Relaxed structures: Fd-3m ScNi2(111) on Fm-3m Cu(100)

3 cells of ScNi2(111) on 10 of Cu(100), with [10-1] along [011]; the film is strained by +4.4% and +0.5% in the plane and −1.5% along its normal. The learned potential PET-MAD placed the film on the substrate, for up to three pairs of terminations. DFT then relaxed up to 6 Å on each side of the interface, with the rest of the substrate held and the rest of the film rigid, and the same atoms of each slab alone.

The interface (70 Cu, 36 Ni and 18 Sc atoms), relaxed in r2SCAN+rVV10:
124
Lattice="-5.0479 0 0 -2.5239 -12.6197 0 0 0 35.84" pbc="T T F"
Cu -5.048 -10.097 6.694
Cu -2.524 -10.097 6.694
Cu -5.048 -7.573 6.694
Cu -2.524 -7.573 6.694
Cu -5.048 -5.049 6.694
Cu -2.524 -5.049 6.694
Cu -5.048 -2.525 6.694
Cu -2.524 -2.525 6.694
Cu -2.524 -0.001 6.694
Cu 0 -0.001 6.694
Cu -6.311 -11.359 8.412
Cu -3.787 -11.359 8.412
Cu -6.311 -8.835 8.412
Cu -3.787 -8.835 8.412
Cu -3.787 -6.311 8.412
Cu -1.263 -6.311 8.412
Cu -3.787 -3.787 8.412
Cu -1.263 -3.787 8.412
Cu -3.787 -1.263 8.412
Cu -1.263 -1.263 8.412
Cu -5.047 -10.095 10.189
Cu -2.523 -10.095 10.189
Cu -5.047 -7.571 10.189
Cu -2.523 -7.571 10.189
Cu -5.047 -5.047 10.189
Cu -2.523 -5.047 10.189
Cu -5.047 -2.523 10.189
Cu -2.523 -2.523 10.189
Cu -5.047 0.001 10.189
Cu -2.523 0.001 10.189
Cu -6.31 -11.358 11.943
Cu -3.786 -11.358 11.943
Cu -6.31 -8.834 11.943
Cu -3.786 -8.834 11.943
Cu -3.786 -6.31 11.943
Cu -1.262 -6.31 11.943
Cu -3.786 -3.786 11.943
Cu -1.262 -3.786 11.943
Cu -3.786 -1.262 11.943
Cu -1.262 -1.262 11.943
Cu -5.048 -12.611 13.711
Cu -2.524 -12.605 13.714
Cu -5.046 -10.086 13.721
Cu -2.522 -10.089 13.743
Cu -5.046 -7.58 13.738
Cu -2.523 -7.587 13.743
Cu -5.049 -5.063 13.71
Cu -2.525 -5.063 13.695
Cu -5.049 -2.52 13.694
Cu -2.524 -2.522 13.693
Cu -3.779 -3.787 15.434
Cu -1.273 -3.787 15.435
Cu -6.284 -11.355 15.492
Cu -3.806 -11.352 15.498
Cu -3.772 -6.296 15.499
Cu -1.277 -6.296 15.499
Cu -3.791 -1.27 15.458
Cu -1.262 -1.268 15.459
Cu -6.283 -8.848 15.551
Cu -3.806 -8.85 15.552
Cu -2.509 -10.205 17.196
Cu -5.048 -4.913 17.157
Cu -2.529 -2.592 17.155
Cu -5.05 -0.068 17.234
Cu -2.527 -0.026 17.192
Cu -2.527 -7.59 17.256
Cu -5.05 -7.45 17.254
Cu -5.053 -2.471 17.269
Cu -2.524 -5.088 17.369
Cu -5.033 -10.041 17.575
Ni -3.779 -3.633 19.049
Ni -6.3 -11.84 19.122
Ni -3.805 -11.848 19.123
Ni -1.278 -3.631 19.051
Ni -2.527 -1.44 19.181
Ni -6.284 -7.875 19.265
Ni -3.825 -7.872 19.267
Ni -5.055 -5.806 19.255
Ni -2.541 -9.868 19.432
Sc -5.049 -1.447 20.059
Sc -2.529 -5.713 20.22
Sc -5.058 -9.874 20.453
Ni -5.054 -12.613 21.036
Ni -5.052 -4.202 21.008
Ni -2.529 -8.38 21.169
Sc -2.526 -2.819 21.42
Sc -2.532 -11.322 21.516
Sc -5.053 -6.998 21.538
Ni -3.783 -4.88 22.948
Ni -1.277 -4.879 22.948
Ni -5.051 -2.773 22.931
Ni -5.052 -11.201 22.982
Ni -6.312 -9.101 23.006
Ni -3.796 -9.1 23.006
Ni -2.528 -6.965 23.009
Ni -3.792 -0.704 22.953
Ni -1.267 -0.704 22.953
Sc -2.527 -11.184 24.438
Sc -5.051 -6.978 24.438
Sc -2.527 -2.771 24.438
Ni -5.055 -9.76 24.907
Ni -2.531 -5.553 24.907
Ni -5.055 -1.347 24.907
Sc -5.052 -12.547 25.299
Sc -2.528 -8.341 25.299
Sc -5.052 -4.134 25.299
Ni -2.531 -12.557 26.859
Ni -6.314 -10.451 26.856
Ni -3.799 -10.449 26.855
Ni -5.055 -8.351 26.859
Ni -3.79 -6.244 26.856
Ni -1.275 -6.242 26.855
Ni -2.531 -4.144 26.859
Ni -3.799 -2.036 26.855
Ni -1.266 -2.038 26.856
Sc -5.048 -12.566 28.209
Sc -2.524 -8.359 28.209
Sc -5.048 -4.152 28.209
Ni -2.529 -11.139 28.775
Ni -5.052 -6.932 28.775
Ni -2.529 -2.726 28.775
Sc -5.051 -9.708 29.204
Sc -2.527 -5.501 29.204
Sc -5.05 -1.295 29.204

The strained slab of Fd-3m ScNi2(111) alone (36 Ni and 18 Sc atoms), relaxed in r2SCAN+rVV10:
54
Lattice="-5.0479 0 0 -2.5239 -12.6197 0 0 0 23.04" pbc="T T F"
Ni -6.34 -11.931 6.543
Ni -3.769 -11.933 6.541
Ni -2.533 -9.849 6.547
Ni -6.292 -7.727 6.541
Ni -3.816 -7.725 6.543
Ni -5.057 -5.642 6.546
Ni -3.768 -3.52 6.54
Ni -1.292 -3.518 6.542
Ni -2.533 -1.435 6.547
Sc -5.055 -9.838 7.629
Sc -2.531 -5.632 7.626
Sc -5.054 -1.425 7.626
Ni -5.052 -12.617 8.366
Ni -2.529 -8.41 8.366
Ni -5.052 -4.204 8.366
Sc -2.529 -11.209 8.788
Sc -5.053 -7 8.788
Sc -2.529 -2.795 8.788
Ni -5.051 -11.191 10.264
Ni -6.311 -9.098 10.266
Ni -3.796 -9.096 10.267
Ni -2.527 -6.985 10.264
Ni -3.787 -4.891 10.266
Ni -1.272 -4.889 10.267
Ni -5.051 -2.778 10.264
Ni -3.796 -0.683 10.267
Ni -1.264 -0.685 10.266
Sc -2.529 -11.201 11.732
Sc -5.053 -6.995 11.732
Sc -2.529 -2.788 11.732
Ni -5.056 -9.777 12.2
Ni -2.532 -5.57 12.2
Ni -5.056 -1.363 12.2
Sc -5.053 -12.564 12.593
Sc -2.529 -8.358 12.593
Sc -5.053 -4.151 12.593
Ni -3.8 -10.466 14.149
Ni -1.276 -6.259 14.149
Ni -3.8 -2.053 14.149
Ni -2.532 -12.574 14.153
Ni -6.315 -10.468 14.15
Ni -5.056 -8.367 14.153
Ni -3.791 -6.261 14.15
Ni -2.532 -4.161 14.153
Ni -1.268 -2.055 14.15
Sc -5.049 -12.582 15.503
Sc -2.525 -8.376 15.503
Sc -5.049 -4.169 15.503
Ni -2.53 -11.156 16.069
Ni -5.054 -6.949 16.069
Ni -2.53 -2.743 16.069
Sc -5.052 -9.725 16.498
Sc -2.528 -5.518 16.498
Sc -5.052 -1.312 16.498

The interface (70 Cu, 36 Ni and 18 Sc atoms), relaxed in r2SCAN+rVV10:
124
Lattice="-5.0479 0 0 -2.5239 -12.6197 0 0 0 35.84" pbc="T T F"
Cu -5.048 -10.097 6.832
Cu -2.524 -10.097 6.832
Cu -5.048 -7.573 6.832
Cu -2.524 -7.573 6.832
Cu -5.048 -5.049 6.832
Cu -2.524 -5.049 6.832
Cu -5.048 -2.525 6.832
Cu -2.524 -2.525 6.832
Cu -2.524 -0.001 6.832
Cu 0 -0.001 6.832
Cu -6.311 -11.359 8.55
Cu -3.787 -11.359 8.55
Cu -6.311 -8.835 8.55
Cu -3.787 -8.835 8.55
Cu -3.787 -6.311 8.55
Cu -1.263 -6.311 8.55
Cu -3.787 -3.787 8.55
Cu -1.263 -3.787 8.55
Cu -3.787 -1.263 8.55
Cu -1.263 -1.263 8.55
Cu -5.047 -10.095 10.328
Cu -2.523 -10.095 10.328
Cu -5.047 -7.571 10.328
Cu -2.523 -7.571 10.328
Cu -5.047 -5.047 10.328
Cu -2.523 -5.047 10.328
Cu -5.047 -2.523 10.328
Cu -2.523 -2.523 10.328
Cu -5.047 0.001 10.328
Cu -2.523 0.001 10.328
Cu -6.31 -11.358 12.081
Cu -3.786 -11.358 12.081
Cu -6.31 -8.834 12.081
Cu -3.786 -8.834 12.081
Cu -3.786 -6.31 12.081
Cu -1.262 -6.31 12.081
Cu -3.786 -3.786 12.081
Cu -1.262 -3.786 12.081
Cu -3.786 -1.262 12.081
Cu -1.262 -1.262 12.081
Cu -5.051 -12.606 13.842
Cu -2.521 -12.606 13.842
Cu -5.054 -10.102 13.859
Cu -2.519 -10.102 13.858
Cu -5.046 -7.557 13.863
Cu -2.526 -7.557 13.862
Cu -5.042 -5.064 13.861
Cu -2.531 -5.064 13.86
Cu -5.05 -2.532 13.852
Cu -2.522 -2.531 13.851
Cu -6.311 -11.382 15.647
Cu -6.311 -8.81 15.595
Cu -3.787 -8.85 15.584
Cu -3.785 -3.797 15.637
Cu -1.263 -3.836 15.592
Cu -3.784 -1.254 15.594
Cu -1.262 -1.215 15.555
Cu -3.788 -11.366 15.665
Cu -3.787 -6.296 15.676
Cu -1.264 -6.304 15.693
Cu -5.122 -2.498 17.273
Cu -2.442 -2.499 17.28
Cu -5.077 -10.067 17.367
Cu -2.494 -10.07 17.364
Cu -5.004 -7.626 17.408
Cu -2.571 -7.631 17.407
Cu -5.059 -4.993 17.506
Cu -2.524 -4.995 17.507
Cu -5.028 -0.055 17.471
Cu -2.552 -0.053 17.471
Sc -3.784 -11.161 19.34
Ni -1.266 -1.254 19.329
Ni -6.315 -9.491 19.405
Sc -6.316 -6.729 19.423
Sc -3.791 -2.703 19.369
Ni -3.793 -5.58 19.486
Sc -3.793 -8.279 19.973
Sc -1.268 -3.915 19.985
Sc -6.308 -12.426 20.059
Ni -5.079 -10.318 21.443
Ni -2.503 -10.321 21.445
Ni -3.792 -12.473 21.472
Ni -6.316 -8.252 21.511
Ni -5.03 -6.122 21.535
Ni -2.556 -6.121 21.534
Ni -3.792 -4.069 21.474
Ni -5.075 -1.91 21.457
Ni -2.508 -1.913 21.458
Sc -1.269 -4.032 22.947
Sc -6.317 -12.434 22.979
Sc -3.79 -8.232 22.951
Ni -3.796 -11.021 23.395
Ni -6.32 -6.819 23.438
Ni -3.796 -2.605 23.399
Sc -6.316 -9.599 23.889
Sc -3.794 -5.389 23.906
Sc -1.27 -1.195 23.884
Ni -5.051 -11.702 25.337
Ni -2.538 -11.702 25.333
Ni -3.793 -9.611 25.339
Ni -5.062 -7.496 25.333
Ni -2.527 -7.496 25.337
Ni -1.27 -5.404 25.339
Ni -5.051 -3.289 25.337
Ni -2.538 -3.289 25.333
Ni -3.793 -1.198 25.339
Sc -6.321 -9.596 26.829
Sc -3.797 -5.389 26.829
Sc -1.273 -1.183 26.829
Ni -6.321 -12.388 27.231
Ni -3.797 -8.181 27.231
Ni -1.273 -3.975 27.231
Sc -3.798 -10.965 27.974
Sc -6.322 -6.758 27.974
Sc -3.798 -2.552 27.974
Ni -6.323 -10.948 29.066
Ni -5.095 -8.875 29.059
Ni -2.503 -8.874 29.06
Ni -3.799 -6.741 29.066
Ni -5.027 -4.668 29.06
Ni -2.571 -4.668 29.059
Ni -1.275 -2.535 29.066
Ni -5.095 -0.462 29.059
Ni -2.503 -0.461 29.06

The strained slab of Fd-3m ScNi2(111) alone (36 Ni and 18 Sc atoms), relaxed in r2SCAN+rVV10:
54
Lattice="-5.0479 0 0 -2.5239 -12.6197 0 0 0 23.04" pbc="T T F"
Sc -3.795 -11.101 6.511
Sc -6.319 -6.895 6.511
Sc -3.795 -2.688 6.511
Ni -6.32 -9.653 6.962
Ni -3.796 -5.446 6.962
Ni -1.272 -1.24 6.962
Sc -6.319 -12.442 7.588
Sc -3.795 -8.236 7.588
Sc -1.272 -4.029 7.588
Ni -3.795 -12.425 8.877
Ni -5.044 -10.335 8.88
Ni -2.546 -10.335 8.882
Ni -6.319 -8.218 8.877
Ni -5.07 -6.128 8.882
Ni -2.52 -6.128 8.88
Ni -3.795 -4.012 8.877
Ni -5.044 -1.922 8.88
Ni -2.546 -1.922 8.882
Sc -6.317 -12.432 10.455
Sc -3.793 -8.226 10.455
Sc -1.269 -4.019 10.455
Ni -3.796 -11.022 10.841
Ni -6.32 -6.815 10.841
Ni -3.796 -2.608 10.841
Sc -6.318 -9.596 11.287
Sc -3.794 -5.389 11.287
Sc -1.27 -1.183 11.287
Ni -5.052 -11.7 12.769
Ni -2.54 -11.7 12.765
Ni -3.795 -9.608 12.771
Ni -5.064 -7.494 12.765
Ni -2.529 -7.494 12.769
Ni -1.271 -5.402 12.771
Ni -5.052 -3.287 12.769
Ni -2.54 -3.287 12.765
Ni -3.795 -1.195 12.771
Sc -6.323 -9.594 14.261
Sc -3.799 -5.387 14.261
Sc -1.275 -1.181 14.261
Ni -6.323 -12.386 14.663
Ni -3.799 -8.179 14.663
Ni -1.275 -3.972 14.663
Sc -3.799 -10.962 15.406
Sc -6.324 -6.756 15.406
Sc -3.8 -2.549 15.406
Ni -6.325 -10.946 16.498
Ni -5.097 -8.873 16.491
Ni -2.505 -8.872 16.492
Ni -3.801 -6.739 16.498
Ni -5.029 -4.666 16.492
Ni -2.573 -4.666 16.491
Ni -1.277 -2.533 16.498
Ni -5.097 -0.46 16.491
Ni -2.505 -0.459 16.492

The interface (70 Cu, 36 Ni and 18 Sc atoms), relaxed in r2SCAN+rVV10:
124
Lattice="-5.0479 0 0 -2.5239 -12.6197 0 0 0 36" pbc="T T F"
Cu -5.048 -10.097 6.522
Cu -2.524 -10.097 6.522
Cu -5.048 -7.573 6.522
Cu -2.524 -7.573 6.522
Cu -5.048 -5.049 6.522
Cu -2.524 -5.049 6.522
Cu -5.048 -2.525 6.522
Cu -2.524 -2.525 6.522
Cu -2.524 -0.001 6.522
Cu 0 -0.001 6.522
Cu -6.311 -11.359 8.24
Cu -3.787 -11.359 8.24
Cu -6.311 -8.835 8.24
Cu -3.787 -8.835 8.24
Cu -3.787 -6.311 8.24
Cu -1.263 -6.311 8.24
Cu -3.787 -3.787 8.24
Cu -1.263 -3.787 8.24
Cu -3.787 -1.263 8.24
Cu -1.263 -1.263 8.24
Cu -5.047 -10.095 10.018
Cu -2.523 -10.095 10.018
Cu -5.047 -7.571 10.018
Cu -2.523 -7.571 10.018
Cu -5.047 -5.047 10.018
Cu -2.523 -5.047 10.018
Cu -5.047 -2.523 10.018
Cu -2.523 -2.523 10.018
Cu -5.047 0.001 10.018
Cu -2.523 0.001 10.018
Cu -6.31 -11.358 11.772
Cu -3.786 -11.358 11.772
Cu -6.31 -8.834 11.772
Cu -3.786 -8.834 11.772
Cu -3.786 -6.31 11.772
Cu -1.262 -6.31 11.772
Cu -3.786 -3.786 11.772
Cu -1.262 -3.786 11.772
Cu -3.786 -1.262 11.772
Cu -1.262 -1.262 11.772
Cu -2.542 -12.536 13.538
Cu -5.046 -10.146 13.539
Cu -2.529 -10.133 13.538
Cu -5.048 -2.365 13.51
Cu -2.525 -2.377 13.546
Cu -5.044 -12.553 13.555
Cu -5.047 -7.676 13.572
Cu -2.517 -7.667 13.575
Cu -5.063 -5.163 13.583
Cu -2.511 -5.15 13.605
Cu -3.836 -3.697 15.022
Cu -1.215 -3.611 15.104
Cu -6.314 -9.18 15.399
Cu -3.797 -9.083 15.38
Cu -6.291 -6.598 15.389
Cu -3.785 -6.6 15.4
Cu -3.847 -0.825 15.402
Cu -1.221 -0.948 15.451
Cu -5.032 -11.338 15.826
Cu -2.56 -11.314 15.82
Cu -5.012 -4.926 16.64
Cu -2.515 -4.94 16.573
Cu -2.667 -2.428 16.555
Cu -5.131 -7.954 17.191
Cu -2.456 -7.944 17.17
Cu -3.79 -9.897 17.687
Cu -3.78 -12.422 17.785
Cu -3.816 -0.912 17.926
Cu -1.264 -5.904 18.242
Cu -3.689 -3.73 18.213
Sc -6.322 -10.755 18.271
Sc -1.046 -2.582 18.481
Sc -3.779 -6.43 18.772
Ni -5.031 -8.767 19.772
Ni -2.513 -8.757 19.769
Ni -3.77 -10.877 19.872
Ni -5.057 -0.317 19.934
Ni -2.492 -0.309 19.935
Ni -5.043 -4.549 20.08
Ni -2.451 -4.538 20.107
Ni -3.743 -2.377 20.071
Ni -6.285 -6.777 20.303
Sc -6.294 -10.842 21.289
Sc -1.242 -2.365 21.458
Sc -3.754 -6.649 21.623
Ni -3.765 -9.404 21.776
Ni -3.779 -0.916 21.898
Ni -1.222 -5.178 22
Sc -3.777 -12.141 22.351
Sc -6.282 -8.093 22.404
Sc -3.767 -3.75 22.38
Ni -6.293 -12.151 23.829
Ni -5.026 -10.085 23.791
Ni -2.504 -10.084 23.789
Ni -3.763 -7.99 23.838
Ni -5.03 -1.636 23.832
Ni -2.507 -1.638 23.83
Ni -5.029 -5.866 23.887
Ni -2.491 -5.866 23.883
Ni -1.242 -3.74 23.863
Sc -3.763 -12.167 25.335
Sc -6.287 -7.961 25.335
Sc -3.763 -3.754 25.335
Ni -6.29 -10.74 25.772
Ni -3.766 -6.533 25.772
Ni -1.242 -2.327 25.772
Sc -3.762 -9.32 26.217
Sc -1.238 -5.114 26.217
Sc -3.762 -0.907 26.217
Ni -5.025 -11.422 27.68
Ni -2.507 -11.428 27.678
Ni -6.289 -9.323 27.691
Ni -5.031 -7.221 27.678
Ni -2.501 -7.216 27.68
Ni -3.765 -5.116 27.691
Ni -5.025 -3.009 27.68
Ni -2.507 -3.014 27.678
Ni -1.241 -0.91 27.691
Sc -3.758 -9.32 29.141
Sc -1.234 -5.114 29.141
Sc -3.758 -0.907 29.141
Ni -3.763 -12.083 29.536
Ni -6.287 -7.877 29.536
Ni -3.763 -3.67 29.536

The strained slab of Fd-3m ScNi2(111) alone (36 Ni and 18 Sc atoms), relaxed in r2SCAN+rVV10:
54
Lattice="-5.0479 0 0 -2.5239 -12.6197 0 0 0 24" pbc="T T F"
Sc -6.288 -10.763 6.603
Sc -3.764 -6.556 6.603
Sc -1.24 -2.35 6.604
Ni -3.767 -10.783 7.856
Ni -5.052 -8.653 7.874
Ni -2.484 -8.653 7.873
Ni -6.291 -6.576 7.856
Ni -5.008 -4.446 7.873
Ni -2.528 -4.446 7.874
Ni -3.767 -2.369 7.856
Ni -5.052 -0.239 7.874
Ni -2.484 -0.24 7.873
Sc -6.292 -10.769 9.399
Sc -3.767 -6.562 9.399
Sc -1.244 -2.356 9.399
Ni -3.768 -9.357 9.759
Ni -1.244 -5.15 9.759
Ni -3.768 -0.944 9.759
Sc -3.768 -12.135 10.24
Sc -6.292 -7.928 10.24
Sc -3.768 -3.722 10.24
Ni -6.292 -12.143 11.715
Ni -5.024 -10.032 11.718
Ni -2.513 -10.032 11.717
Ni -3.768 -7.937 11.715
Ni -5.037 -5.825 11.717
Ni -2.5 -5.825 11.718
Ni -1.244 -3.73 11.715
Ni -5.024 -1.619 11.718
Ni -2.513 -1.619 11.717
Sc -3.767 -12.145 13.206
Sc -6.291 -7.938 13.206
Sc -3.767 -3.732 13.206
Ni -6.294 -10.717 13.644
Ni -3.77 -6.511 13.644
Ni -1.246 -2.304 13.644
Sc -3.767 -9.298 14.088
Sc -1.243 -5.091 14.088
Sc -3.767 -0.885 14.088
Ni -2.512 -11.405 15.55
Ni -5.036 -7.198 15.55
Ni -2.512 -2.992 15.55
Ni -5.029 -11.4 15.552
Ni -6.293 -9.3 15.562
Ni -2.505 -7.193 15.552
Ni -3.769 -5.094 15.562
Ni -5.029 -2.987 15.552
Ni -1.245 -0.887 15.562
Sc -3.762 -9.298 17.013
Sc -1.238 -5.091 17.013
Sc -3.762 -0.885 17.013
Ni -3.768 -12.061 17.408
Ni -6.292 -7.854 17.408
Ni -3.768 -3.648 17.408
